Relaxed point defects in LaSbO3 (Pnma)

Each is one defect in a periodic cell, named by the atoms that it adds and removes. Nearby atoms may have rearranged, and its site needn't be the most stable one. Unless it was free, the lattice is the bulk crystal's, which may come from another functional.

N in place of one O atom (La16NO47Sb16, charge +1), loosely relaxed in r2SCAN:
80
Lattice="0 0 11.687 -6.6705 -8.6741 5.8435 6.6705 -8.6741 5.8435" pbc="T T T"
La -0.025 -0.118 2.967
O -2.167 -5.024 3.682
O -0.385 -2.228 4.064
O 1.192 -5.032 5.093
Sb 0.009 -6.505 5.735
La -3.261 -4.245 5.78
La 3.381 -8.679 5.862
Sb 0.08 -2.18 5.99
O 5.582 -9.405 6.614
O -1.1 -9.363 6.661
O -1.101 -3.651 6.66
O -2.947 -6.505 6.8
O 3.697 -6.506 6.949
O 0.325 -6.505 7.693
O -4.553 -9.477 7.918
O 2.069 -9.335 8.04
O 2.07 -3.674 8.04
Sb 3.303 -10.786 8.629
Sb -3.616 -6.503 8.605
Sb -3.32 -10.853 8.654
La -0.007 -13.046 8.807
La -0.063 -8.651 8.793
La -0.062 -4.359 8.795
Sb 3.274 -6.508 8.873
O -2.606 -7.925 9.446
O -2.603 -5.083 9.448
O 4.479 -7.983 9.495
O -2.148 -13.753 9.632
O -0.385 -10.82 9.858
O -0.385 -2.189 9.858
O -3.717 -10.847 10.586
O 2.98 -10.799 10.567
O 1.232 -13.728 10.919
O 1.158 -7.981 10.933
O -5.481 -7.947 10.862
O 1.157 -5.033 10.933
Sb -0.027 -6.508 11.546
La -3.29 -13.005 11.707
La -3.37 -8.668 11.721
La 3.363 -8.642 11.701
Sb 0.06 -10.785 11.785
Sb 0.059 -2.224 11.785
Sb 0.327 -15.18 11.908
O -1.151 -9.321 12.416
O -1.152 -3.689 12.414
O -1.089 -12.279 12.456
O 5.56 -9.37 12.464
O -2.938 -6.506 12.797
O 3.763 -6.505 12.831
O 0.343 -6.507 13.464
O 2.118 -12.212 13.761
N 1.102 -15.18 13.894
O -4.517 -9.383 13.875
O 2.241 -9.295 13.866
O 2.24 -3.718 13.865
Sb -3.366 -10.896 14.471
Sb 3.351 -10.836 14.497
La 0.032 -8.653 14.605
La 0.03 -4.361 14.601
La -0.028 -12.894 14.653
Sb -3.353 -6.508 14.729
Sb 3.312 -6.505 14.757
O -2.193 -13.705 15.338
O -2.166 -7.991 15.37
O 4.523 -7.932 15.474
O -0.384 -10.786 15.753
O -3.689 -10.884 16.409
O 2.953 -10.839 16.429
O 1.191 -13.74 16.704
O -5.439 -7.958 16.764
O 1.192 -7.979 16.781
Sb -0.012 -15.18 17.388
La -3.31 -13.043 17.541
La -3.261 -8.766 17.471
La 3.299 -13.015 17.568
Sb 0.081 -10.835 17.678
O -1.113 -12.318 18.306
O 0.398 -15.178 19.322
O 2.152 -12.301 19.721
La -0.007 -17.312 20.491

N in place of one O atom (La16NO47Sb16, atomic moments summing to 0.7 μB), loosely relaxed in r2SCAN:
80
Lattice="0 0 11.687 -6.6705 -8.6741 5.8435 6.6705 -8.6741 5.8435" pbc="T T T"
La -0.023 -0.054 2.931
O -2.188 -5.033 3.68
O -0.381 -2.213 4.036
O 1.16 -5.034 5.08
Sb -0.026 -6.507 5.725
La 3.351 -8.677 5.852
Sb 0.046 -2.18 5.961
O -1.141 -9.364 6.623
O 5.546 -9.385 6.59
O -1.143 -3.647 6.62
O -2.971 -6.507 6.889
O 3.693 -6.507 6.944
O 0.35 -6.507 7.665
O -4.509 -9.429 7.964
O 2.12 -9.354 8.01
O 2.119 -3.658 8.009
Sb -3.307 -10.863 8.647
Sb 3.329 -10.821 8.627
La -0.062 -8.655 8.775
Sb -3.52 -6.505 8.769
La -0.063 -4.357 8.771
Sb 3.272 -6.508 8.871
O -2.341 -7.972 9.477
O 4.461 -7.985 9.508
O -2.341 -5.038 9.476
O -2.183 -13.73 9.564
O -0.383 -10.833 9.852
O -0.383 -2.179 9.853
O -3.714 -10.855 10.579
O 2.961 -10.831 10.564
O 1.191 -13.705 10.843
O -5.497 -7.968 10.888
O 1.145 -7.981 10.919
O 1.143 -5.032 10.916
Sb -0.041 -6.507 11.548
Sb 0.152 -15.18 11.713
La -3.32 -13.012 11.696
La 3.352 -12.979 11.668
La -3.339 -8.675 11.678
La 3.341 -8.666 11.676
La 3.338 -4.347 11.675
Sb 0.046 -10.82 11.778
Sb 0.048 -2.192 11.78
O -1.127 -12.3 12.434
O 5.53 -9.368 12.43
O -1.145 -9.35 12.427
O -1.145 -3.661 12.427
O -2.948 -6.507 12.776
O 3.721 -6.506 12.797
O 0.352 -6.506 13.473
N 0.722 -15.181 13.644
O 2.16 -12.26 13.807
O -4.511 -9.377 13.833
O 2.194 -9.334 13.842
O 2.197 -3.682 13.842
Sb -3.344 -10.865 14.471
Sb 3.364 -10.826 14.486
La -0.024 -12.961 14.617
La -0.002 -8.662 14.601
La -0.001 -4.349 14.601
Sb -3.373 -6.507 14.707
Sb 3.287 -6.504 14.726
O -2.211 -13.702 15.351
O -2.19 -7.981 15.366
O 4.484 -7.956 15.408
O -0.381 -10.799 15.723
O -3.71 -10.856 16.408
O 2.957 -10.833 16.419
O 1.174 -13.719 16.731
O -5.479 -7.982 16.688
O 1.162 -7.979 16.767
Sb -0.026 -15.18 17.378
La 3.331 -13.013 17.521
La -3.318 -8.708 17.513
Sb 0.046 -10.832 17.649
O -1.143 -12.316 18.272
O 0.371 -15.18 19.312
O 2.161 -12.308 19.676
La -0.014 -17.327 20.453
La -0.012 -13.033 20.451

N in place of one O atom (La40NO119Sb40, charge -1), loosely relaxed in r2SCAN:
200
Lattice="6.6705 8.6741 -11.687 6.6705 -8.6741 -11.687 -13.3411 8.6741 -5.8435" pbc="T T T"
Sb 3.387 6.481 -26.4
La 0.011 8.731 -26.335
O -0.38 6.482 -25.191
O 2.979 6.497 -24.468
O 7.812 3.641 -24.141
Sb 6.628 2.168 -23.487
La -3.33 4.339 -23.374
La 3.34 4.335 -23.371
La -3.328 8.672 -23.377
Sb 0.036 6.502 -23.272
O -1.143 5.025 -22.609
O 5.528 5.03 -22.608
O -1.151 7.973 -22.609
O 3.708 2.168 -22.266
O 10.349 2.167 -22.287
O -2.961 10.842 -22.273
O 0.375 2.167 -21.555
O 7.03 2.168 -21.554
O 8.852 -0.702 -21.224
O -4.492 5.032 -21.225
O 2.194 5.03 -21.214
O -4.48 7.979 -21.212
O 2.197 7.98 -21.215
O -4.48 13.703 -21.212
Sb -3.304 6.497 -20.565
Sb 3.377 6.506 -20.566
La 0.001 4.34 -20.456
La 0.006 8.672 -20.464
La 6.677 -0.002 -20.449
La 6.676 4.337 -20.448
Sb -3.367 2.169 -20.335
Sb 3.304 2.168 -20.335
Sb 9.963 2.167 -20.348
Sb -3.364 10.842 -20.342
O 4.489 0.694 -19.687
O 11.121 0.684 -19.679
O -2.178 3.641 -19.689
O 4.49 3.642 -19.689
O -2.178 9.37 -19.692
O -2.178 12.315 -19.693
O -0.363 6.507 -19.355
O 6.306 6.508 -19.347
O 9.635 -2.169 -18.64
O -3.698 6.51 -18.631
O 2.977 6.504 -18.634
O -5.46 0.651 -18.331
O 1.155 0.694 -18.299
O 7.82 0.695 -18.292
O 1.157 3.644 -18.298
O 7.82 3.642 -18.292
O -5.462 3.684 -18.33
O -5.517 9.37 -18.296
O 1.158 9.367 -18.299
O -5.518 12.313 -18.295
Sb -0.026 10.843 -17.651
Sb -0.028 2.169 -17.648
Sb 6.637 2.169 -17.642
La -3.337 0.002 -17.506
La 3.34 -0.002 -17.53
La -3.338 4.333 -17.507
La 3.343 4.338 -17.531
La -3.331 8.675 -17.537
La 3.347 8.671 -17.528
La -3.333 13.008 -17.537
Sb 6.708 -2.178 -17.411
Sb -6.632 6.514 -17.424
Sb 0.05 6.511 -17.423
Sb 6.709 6.515 -17.411
Sb -6.632 15.169 -17.423
O 5.529 -3.651 -16.763
O -1.129 -0.706 -16.76
O 5.525 -0.699 -16.764
O -1.129 5.041 -16.762
O 5.525 5.035 -16.765
O -1.138 7.986 -16.776
O 5.53 7.987 -16.761
O -2.919 2.168 -16.396
O 3.709 2.168 -16.429
O -2.956 10.842 -16.43
N -6.239 2.167 -15.675
O 0.388 2.168 -15.719
O 7.043 2.169 -15.711
O -6.297 10.839 -15.71
O 0.368 10.842 -15.717
O 2.176 -3.636 -15.382
O -4.453 -0.723 -15.37
O 2.197 -0.696 -15.379
O 2.198 5.031 -15.379
O -4.451 5.057 -15.37
O -4.468 7.996 -15.372
O 2.175 7.971 -15.382
O -4.47 13.685 -15.37
Sb 3.375 -2.175 -14.726
Sb -3.281 6.527 -14.714
Sb 3.375 6.511 -14.725
La 6.675 -4.37 -14.557
La 0.007 -0.002 -14.612
La 6.679 -0.002 -14.609
La -6.658 4.278 -14.65
La 0.008 4.339 -14.613
La 6.677 4.339 -14.607
La -6.666 8.66 -14.608
La -0.003 8.674 -14.611
La -6.666 13.015 -14.606
La -0.002 13.01 -14.612
Sb -3.368 2.169 -14.476
Sb 3.305 2.168 -14.497
Sb -3.371 10.843 -14.5
O 4.441 -5.019 -13.873
O 4.441 9.355 -13.872
O -2.164 0.682 -13.844
O 4.488 0.693 -13.847
O 4.488 3.642 -13.848
O -2.163 3.656 -13.845
O -2.184 9.372 -13.843
O -2.183 12.313 -13.843
O -0.36 -2.172 -13.505
O 6.308 -2.162 -13.511
O -7.05 6.525 -13.502
O -0.359 6.508 -13.505
O 6.309 6.499 -13.511
O 2.963 -2.167 -12.796
O -3.69 6.514 -12.782
O 2.963 6.502 -12.796
O 1.142 9.369 -12.455
O -5.508 0.687 -12.427
O 1.154 0.695 -12.448
O -5.509 3.649 -12.427
O 1.155 3.641 -12.448
O -5.513 9.369 -12.448
O -5.512 12.313 -12.447
Sb 6.698 -6.508 -11.757
Sb -6.693 2.168 -11.809
Sb -0.035 2.168 -11.803
Sb 6.638 2.167 -11.796
Sb -6.701 10.842 -11.801
La 3.342 -4.344 -11.696
La -3.327 0.005 -11.699
La 3.34 -0.004 -11.687
La -9.997 4.338 -11.692
La -3.328 4.332 -11.698
La 3.342 4.339 -11.687
La -10.002 8.673 -11.687
La -3.329 8.677 -11.685
La 3.341 8.679 -11.696
Sb 0.043 -2.171 -11.574
Sb -6.635 6.507 -11.584
Sb 0.044 6.506 -11.573
O 5.508 -3.624 -10.96
O 5.508 7.958 -10.958
O -1.14 -0.697 -10.92
O 5.528 -0.682 -10.931
O -7.821 5.036 -10.923
O -1.14 5.033 -10.921
O 5.529 5.016 -10.93
O -7.815 7.984 -10.92
O -1.141 7.98 -10.921
O -2.954 2.168 -10.581
O 3.705 2.167 -10.588
O -9.629 10.843 -10.584
O -6.31 2.168 -9.871
O 0.374 2.168 -9.87
O 2.181 -3.637 -9.536
O 2.194 -0.697 -9.531
O -4.474 5.031 -9.526
O 2.194 5.031 -9.531
O -11.162 7.977 -9.54
O -4.476 7.98 -9.528
Sb 3.379 -2.176 -8.884
Sb -9.975 6.511 -8.878
Sb -3.293 6.505 -8.879
Sb 3.378 6.51 -8.884
La 0.008 -0.001 -8.766
La -6.664 4.337 -8.777
La 0.007 4.336 -8.766
La -6.671 8.669 -8.769
Sb -3.365 2.168 -8.651
Sb 3.305 2.167 -8.653
O 4.453 -5.025 -7.995
O -2.18 0.694 -8.001
O 4.488 0.695 -8.003
O -2.179 3.642 -8.002
O 4.487 3.641 -8.004
O -8.849 9.37 -8.001
O -7.034 6.503 -7.668
O -0.365 6.502 -7.66
O 2.965 -2.169 -6.953
O -10.368 6.499 -6.944
O -3.694 6.507 -6.947
O 1.153 0.698 -6.614
O -5.513 3.644 -6.612
O 1.154 3.64 -6.613
Sb -0.034 2.17 -5.959
La -3.323 4.339 -5.843
Sb -6.622 6.498 -5.736
O -7.81 5.023 -5.09
O -2.98 2.168 -4.754
O 0.378 2.169 -4.031
La 0.005 0.034 -2.871
Sb -3.397 2.167 -2.827
